Relaxed crystal structures

Fe7Si6 (R-3), relaxed in r2SCAN:
{"group": "R-3", "cell": {"a": 13.921, "c": 4.741}, "sites": [["Fe", "3a", 0, 0, 0], ["Fe", "3b", 0, 0, 0.5], ["Fe", "18f", 0.1833, 0.131, 0.1694], ["Fe", "18f", 0.359, 0.2564, 0.8329], ["Si", "18f", 0.1786, 0.1276, 0.6708], ["Si", "18f", 0.3587, 0.2567, 0.3342]]}

Ti6Fe7 (R-3), relaxed in r2SCAN:
{"group": "R-3", "cell": {"a": 14.968, "c": 5.08}, "sites": [["Fe", "3a", 0, 0, 0], ["Fe", "3b", 0, 0, 0.5], ["Fe", "18f", 0.1797, 0.1283, 0.1675], ["Fe", "18f", 0.359, 0.2564, 0.8335], ["Ti", "18f", 0.1766, 0.1264, 0.673], ["Ti", "18f", 0.3583, 0.256, 0.3353]]}

Fe7Al6 (P-1), relaxed in r2SCAN:
{"group": "P-1", "cell": {"a": 5.007, "b": 8.624, "c": 8.714, "alpha": 116.34, "beta": 97.48, "gamma": 103.02}, "sites": [["Fe", "1a", 0, 0, 0], ["Fe", "1d", 0.5, 0, 0], ["Fe", "2i", 0.0037, 0.9202, 0.6956], ["Fe", "2i", 0.1361, 0.7797, 0.0763], ["Fe", "2i", 0.1928, 0.6138, 0.4612], ["Fe", "2i", 0.2558, 0.4684, 0.8517], ["Fe", "2i", 0.3425, 0.2859, 0.2293], ["Fe", "2i", 0.408, 0.153, 0.6153], ["Al", "2i", 0.0832, 0.841, 0.3852], ["Al", "2i", 0.1394, 0.6857, 0.7607], ["Al", "2i", 0.2495, 0.5403, 0.1607], ["Al", "2i", 0.3169, 0.3946, 0.5523], ["Al", "2i", 0.3676, 0.2373, 0.9205], ["Al", "2i", 0.495, 0.0789, 0.325]]}

Ti6Fe7 (I4/mmm), relaxed in r2SCAN:
{"group": "I4/mmm", "cell": {"a": 2.941, "c": 38.374}, "sites": [["Fe", "2a", 0, 0, 0], ["Fe", "4e", 0, 0, 0.0765], ["Fe", "4e", 0, 0, 0.1531], ["Fe", "4e", 0, 0, 0.2326], ["Ti", "4e", 0, 0, 0.308], ["Ti", "4e", 0, 0, 0.3849], ["Ti", "4e", 0, 0, 0.4616]]}
